Relaxed structures from a DFT study of the Σ51 (117)[1-10] symmetric tilt grain boundary in CsCl-type NiAl

They can include metastable forms and reference structures, such as a clean host or a free molecule. Learned potentials proposed many of the starting structures, and made any amorphous part.

The cleaved cell (64 Al and 64 Ni atoms), relaxed in r2SCAN:
128
Lattice="4.05 0 0 2.025 14.4613 0 0 0 39.2336" pbc="T T F"
Al 4.05 13.312 6.906
Ni 2.025 4.867 7.163
Al 2.025 11.298 7.264
Ni 4.05 3.02 7.51
Al 4.05 9.28 7.644
Ni 2.025 1.001 7.906
Al 2.025 7.182 7.925
Ni 2.025 13.546 8.147
Al 4.05 5.286 8.298
Ni 4.05 11.526 8.577
Al 2.025 3.256 8.808
Ni 2.025 9.478 8.889
Al 4.05 1.305 9.182
Ni 4.05 7.563 9.346
Al 4.05 13.785 9.644
Ni 2.025 5.589 9.802
Al 2.025 11.805 10.01
Ni 4.05 3.598 10.239
Al 4.05 9.83 10.403
Ni 2.025 1.594 10.637
Al 2.025 7.861 10.776
Ni 2.025 14.081 11.037
Al 4.05 5.88 11.165
Ni 4.05 12.07 11.448
Al 2.025 3.888 11.58
Ni 2.025 10.102 11.844
Al 4.05 1.884 12.009
Ni 4.05 8.14 12.211
Al 4.05 14.356 12.423
Ni 2.025 6.164 12.557
Al 2.025 12.365 12.818
Ni 4.05 4.174 12.969
Al 4.05 10.357 13.249
Ni 2.025 2.208 13.386
Al 2.025 8.395 13.643
Ni 4.05 0.176 13.838
Al 4.05 6.45 13.995
Ni 4.05 12.621 14.203
Al 2.025 4.49 14.358
Ni 2.025 10.666 14.634
Al 4.05 2.466 14.791
Ni 4.05 8.642 15.11
Al 2.025 0.471 15.155
Ni 2.025 6.674 15.443
Al 2.025 12.915 15.604
Ni 4.05 4.799 15.764
Al 4.05 10.936 16.049
Ni 2.025 2.877 16.127
Al 2.025 8.919 16.446
Ni 4.05 0.64 16.554
Al 4.05 6.958 17.005
Ni 4.05 13.18 17.006
Al 2.025 5.07 17.303
Al 4.05 3.143 17.498
Ni 2.025 11.365 17.454
Al 2.025 1.045 17.733
Ni 4.05 9.245 17.773
Ni 2.025 7.128 18.597
Al 2.025 13.49 18.811
Ni 2.025 3.263 18.932
Ni 4.05 5.301 18.913
Al 4.05 11.585 18.93
Ni 4.05 1.363 18.99
Al 2.025 9.523 19.019
Al 2.025 1.226 20.261
Ni 4.05 9.567 20.291
Al 4.05 3.268 20.376
Al 2.025 5.289 20.43
Ni 2.025 11.514 20.432
Al 4.05 7.204 20.667
Ni 4.05 13.335 20.812
Ni 4.05 0.833 21.436
Al 2.025 9.18 21.582
Ni 2.025 3.118 21.749
Ni 4.05 5.049 22.001
Al 4.05 11.196 21.956
Al 2.025 13.104 22.303
Ni 2.025 6.86 22.392
Al 2.025 0.645 22.794
Ni 4.05 8.799 22.809
Al 4.05 2.682 23.103
Ni 2.025 10.903 23.367
Al 2.025 4.694 23.501
Ni 4.05 12.832 23.775
Al 4.05 6.62 23.862
Ni 4.05 0.372 24.108
Al 2.025 8.576 24.272
Ni 2.025 2.421 24.514
Al 4.05 10.548 24.7
Ni 4.05 4.371 24.918
Al 2.025 12.583 25.146
Ni 2.025 6.332 25.306
Al 2.025 0.121 25.535
Ni 4.05 8.301 25.669
Al 4.05 2.097 25.908
Ni 2.025 10.293 26.099
Al 2.025 4.086 26.323
Ni 4.05 12.281 26.524
Al 4.05 6.058 26.712
Ni 2.025 14.303 26.92
Al 2.025 8.026 27.093
Ni 2.025 1.83 27.331
Al 4.05 10.005 27.493
Ni 4.05 3.793 27.701
Al 2.025 12.008 27.905
Ni 2.025 5.784 28.125
Al 4.05 14.006 28.329
Ni 4.05 7.754 28.509
Al 4.05 1.531 28.737
Ni 2.025 9.721 28.846
Al 2.025 3.528 29.146
Ni 4.05 11.725 29.255
Al 4.05 5.473 29.516
Ni 2.025 13.71 29.694
Al 2.025 7.471 29.973
Ni 2.025 1.238 30.15
Al 4.05 9.434 30.355
Ni 4.05 3.143 30.612
Al 2.025 11.376 30.686
Ni 2.025 5.246 31.003
Ni 4.05 7.155 31.246
Al 4.05 13.431 31.205
Al 4.05 0.856 31.572
Ni 2.025 9.198 31.629
Al 2.025 2.966 31.872
Ni 4.05 11.163 31.985
Al 4.05 4.978 32.227
Ni 2.025 12.993 32.328

The cleaved cell (64 Al and 64 Ni atoms), relaxed in r2SCAN:
128
Lattice="4.05 0 0 2.025 14.4613 0 0 0 39.2336" pbc="T T F"
Ni 2.025 12.914 6.341
Ni 4.05 11.21 6.665
Al 4.05 0.775 7.158
Al 4.05 13.381 7.47
Ni 2.025 4.883 7.844
Al 2.025 11.171 7.887
Ni 4.05 2.966 8.204
Al 4.05 9.322 8.239
Ni 2.025 1.101 8.54
Al 2.025 7.212 8.63
Al 4.05 5.321 8.978
Ni 2.025 13.533 8.964
Ni 4.05 11.559 9.338
Al 2.025 3.3 9.518
Ni 2.025 9.476 9.662
Al 4.05 1.332 9.948
Ni 4.05 7.601 10.007
Al 4.05 13.816 10.318
Ni 2.025 5.601 10.493
Al 2.025 11.79 10.706
Ni 4.05 3.628 10.924
Al 4.05 9.823 11.094
Ni 2.025 1.622 11.332
Al 2.025 7.854 11.485
Ni 2.025 14.085 11.725
Al 4.05 5.905 11.852
Ni 4.05 12.072 12.11
Al 2.025 3.906 12.286
Ni 2.025 10.095 12.523
Al 4.05 1.899 12.713
Ni 4.05 8.145 12.922
Al 4.05 14.361 13.107
Ni 2.025 6.172 13.26
Al 2.025 12.362 13.503
Ni 4.05 4.191 13.662
Al 4.05 10.368 13.937
Ni 2.025 2.21 14.083
Al 2.025 8.407 14.342
Ni 4.05 0.177 14.514
Al 4.05 6.458 14.696
Ni 4.05 12.628 14.889
Al 2.025 4.495 15.056
Ni 2.025 10.679 15.33
Al 4.05 2.473 15.483
Al 2.025 0.472 15.845
Ni 4.05 8.65 15.808
Ni 2.025 6.684 16.14
Al 2.025 12.925 16.295
Ni 4.05 4.806 16.462
Al 4.05 10.95 16.743
Ni 2.025 2.884 16.823
Al 2.025 8.932 17.141
Ni 4.05 0.649 17.245
Al 4.05 6.965 17.702
Ni 4.05 13.192 17.713
Al 2.025 5.076 18
Al 4.05 3.151 18.193
Ni 2.025 11.381 18.153
Al 2.025 1.055 18.423
Ni 4.05 9.249 18.466
Ni 2.025 7.14 19.283
Al 2.025 13.498 19.519
Ni 2.025 3.268 19.63
Ni 4.05 5.313 19.608
Al 4.05 11.589 19.626
Ni 4.05 1.367 19.681
Al 2.025 9.531 19.712
Al 2.025 1.228 20.952
Ni 4.05 9.565 20.985
Al 4.05 3.27 21.065
Al 2.025 5.299 21.121
Ni 2.025 11.516 21.118
Al 4.05 7.206 21.384
Ni 4.05 13.331 21.524
Ni 4.05 0.795 22.113
Al 2.025 9.175 22.279
Ni 2.025 3.132 22.431
Ni 4.05 5.045 22.698
Al 4.05 11.186 22.654
Al 2.025 13.082 23.004
Ni 2.025 6.857 23.1
Al 2.025 0.635 23.476
Ni 4.05 8.805 23.516
Al 4.05 2.67 23.776
Ni 2.025 10.888 24.076
Al 2.025 4.689 24.192
Ni 4.05 12.821 24.471
Al 4.05 6.62 24.561
Ni 4.05 0.371 24.78
Al 2.025 8.573 24.979
Ni 2.025 2.41 25.183
Al 4.05 10.544 25.409
Ni 4.05 4.353 25.6
Al 2.025 12.582 25.846
Ni 2.025 6.323 25.997
Al 2.025 0.115 26.22
Ni 4.05 8.303 26.381
Al 4.05 2.08 26.596
Ni 2.025 10.3 26.817
Al 2.025 4.059 27.002
Ni 4.05 12.286 27.213
Al 4.05 6.043 27.391
Ni 2.025 14.303 27.604
Al 2.025 8.033 27.785
Ni 2.025 1.794 28.037
Al 4.05 10.017 28.217
Ni 4.05 3.756 28.388
Al 2.025 12.02 28.631
Ni 2.025 5.767 28.77
Al 4.05 13.995 29.009
Ni 4.05 7.757 29.184
Al 4.05 1.48 29.479
Ni 2.025 9.731 29.581
Al 2.025 3.511 29.802
Ni 4.05 11.719 30.01
Al 4.05 5.458 30.169
Ni 2.025 13.657 30.492
Al 2.025 7.434 30.589
Ni 2.025 1.242 30.833
Al 4.05 9.475 31.11
Ni 4.05 3.187 31.229
Al 2.025 11.37 31.46
Ni 2.025 5.235 31.645
Al 4.05 13.47 31.719
Ni 4.05 7.128 31.898
Ni 2.025 9.045 32.249
Al 2.025 2.957 32.515
Al 4.05 4.945 32.893
